Relaxed structures: P63/mmc Co(0001) on P21/c As2Se3(010)

10 cells of Co(0001) on 1 of As2Se3(010), with [1-100] along [100]; the film is strained by +0.9% and −1.8% in the plane and +0.5% along its normal. The learned potential PET-MAD placed the film on the substrate, for up to three pairs of terminations. DFT then relaxed up to 6 Å on each side of the interface, with the rest of the substrate held and the rest of the film rigid, and the same atoms of each slab alone.

The interface (As20Co60Se30), relaxed in r2SCAN+rVV10:
110
Lattice="4.3063 0 0 -0.1093 12.1222 0 0 0 50.4" pbc="T T F"
Se 2.314 10.37 7.482
Se 2.379 4.961 7.638
As 3.853 12.05 8.332
As 3.94 3.297 8.474
Se 0.331 7.639 8.531
Se 2.532 1.573 9.471
As 1.745 9.346 9.565
As 1.745 6.024 9.684
Se 0.171 11.004 10.389
Se 0.216 4.325 10.566
Se 4.123 7.921 12.466
Se 4.177 1.185 12.751
As 2.615 6.195 13.314
As 2.608 2.859 13.532
Se 1.805 10.65 13.579
Se 4.013 4.589 14.539
As 0.4 8.92 14.585
As 0.517 0.134 14.804
Se 1.97 7.246 15.366
Se 2.025 1.86 15.651
Se 2.172 10.262 17.457
Se 2.227 4.877 17.742
As 3.68 11.988 18.305
As 3.797 3.203 18.523
Se 0.184 7.533 18.569
Se 2.391 1.472 19.53
As 1.589 9.264 19.576
As 1.582 5.927 19.794
Se 0.02 10.938 20.357
Se 0.074 4.201 20.642
Se 4.123 7.921 22.448
Se 4.177 1.185 22.733
As 2.615 6.195 23.296
As 2.608 2.859 23.514
Se 1.805 10.65 23.56
Se 4.013 4.589 24.521
As 0.4 8.92 24.567
As 0.517 0.134 24.785
Se 1.97 7.246 25.348
Se 2.025 1.86 25.633
Se 1.499 10.256 27.597
As 2.946 11.964 27.679
Se 1.882 5.007 28.171
As 3.298 3.27 28.304
Se 1.869 1.406 29.088
As 1.214 5.818 30.872
Se 3.554 7.574 30.868
As 1.738 9.818 30.945
Se 4.027 3.509 31.036
Se 3.991 11.495 30.973
Co 2.621 6.258 32.782
Co 2.553 11.123 32.834
Co 2.646 3.808 32.924
Co 0.496 4.999 32.944
Co 0.447 7.458 32.924
Co 2.61 8.667 32.896
Co 0.418 9.901 32.921
Co 0.554 0.224 32.987
Co 2.694 1.401 32.987
Co 0.55 2.565 32.986
Co 4.026 6.238 34.832
Co 1.877 7.435 34.839
Co 1.857 9.875 34.837
Co 1.949 0.176 34.897
Co 4.092 1.389 34.923
Co 1.929 2.606 34.907
Co 4.062 3.807 34.884
Co 1.905 5.039 34.861
Co 4.021 8.659 34.878
Co 3.982 11.091 34.866
Co 0.56 0.201 36.928
Co 2.702 1.419 36.945
Co 0.537 2.634 36.94
Co 2.677 3.849 36.924
Co 0.515 5.059 36.917
Co 2.66 6.271 36.934
Co 0.497 7.48 36.91
Co 2.628 8.694 36.91
Co 0.469 9.903 36.913
Co 2.613 11.112 36.93
Co 1.968 0.195 38.894
Co 4.11 1.407 38.894
Co 1.946 2.62 38.894
Co 4.088 3.832 38.894
Co 1.924 5.044 38.894
Co 4.067 6.256 38.894
Co 1.902 7.468 38.894
Co 4.045 8.681 38.894
Co 1.881 9.893 38.894
Co 4.023 11.105 38.894
Co 0.533 0.195 40.905
Co 2.675 1.407 40.905
Co 0.511 2.62 40.905
Co 2.653 3.832 40.905
Co 0.489 5.044 40.905
Co 2.631 6.256 40.905
Co 0.467 7.468 40.905
Co 2.609 8.681 40.905
Co 0.445 9.893 40.905
Co 2.588 11.105 40.905
Co 1.968 0.195 42.916
Co 4.11 1.407 42.916
Co 1.946 2.62 42.916
Co 4.088 3.832 42.916
Co 1.924 5.044 42.916
Co 4.067 6.256 42.916
Co 1.902 7.468 42.916
Co 4.045 8.681 42.916
Co 1.881 9.893 42.916
Co 4.023 11.105 42.916

The strained slab of P63/mmc Co(0001) alone (Co60), relaxed in r2SCAN+rVV10:
60
Lattice="4.3063 0 0 -0.1093 12.1222 0 0 0 24" pbc="T T F"
Co 0.549 0.216 7.03
Co 2.691 1.429 7.03
Co 0.527 2.641 7.03
Co 2.669 3.853 7.03
Co 0.505 5.065 7.03
Co 2.647 6.277 7.03
Co 0.483 7.49 7.03
Co 2.626 8.702 7.03
Co 0.461 9.914 7.03
Co 2.604 11.126 7.03
Co 1.964 0.209 8.962
Co 4.106 1.422 8.962
Co 1.942 2.634 8.962
Co 4.084 3.846 8.962
Co 1.92 5.058 8.962
Co 4.062 6.27 8.962
Co 1.898 7.483 8.962
Co 4.041 8.695 8.962
Co 1.876 9.907 8.962
Co 4.019 11.119 8.962
Co 0.551 0.221 11.028
Co 2.693 1.433 11.028
Co 0.529 2.646 11.028
Co 2.671 3.858 11.028
Co 0.507 5.07 11.028
Co 2.65 6.282 11.028
Co 0.485 7.495 11.028
Co 2.628 8.707 11.028
Co 0.464 9.919 11.028
Co 2.606 11.131 11.028
Co 1.975 0.214 13.005
Co 4.117 1.426 13.005
Co 1.953 2.638 13.005
Co 4.095 3.85 13.005
Co 1.931 5.063 13.005
Co 4.073 6.275 13.005
Co 1.909 7.487 13.005
Co 4.051 8.699 13.005
Co 1.887 9.912 13.005
Co 4.029 11.124 13.005
Co 0.539 0.214 15.017
Co 2.681 1.426 15.017
Co 0.517 2.638 15.017
Co 2.659 3.85 15.017
Co 0.495 5.063 15.017
Co 2.638 6.275 15.017
Co 0.474 7.487 15.017
Co 2.616 8.699 15.017
Co 0.452 9.912 15.017
Co 2.594 11.124 15.017
Co 1.975 0.214 17.028
Co 4.117 1.426 17.028
Co 1.953 2.638 17.028
Co 4.095 3.85 17.028
Co 1.931 5.063 17.028
Co 4.073 6.275 17.028
Co 1.909 7.487 17.028
Co 4.051 8.699 17.028
Co 1.887 9.912 17.028
Co 4.029 11.124 17.028
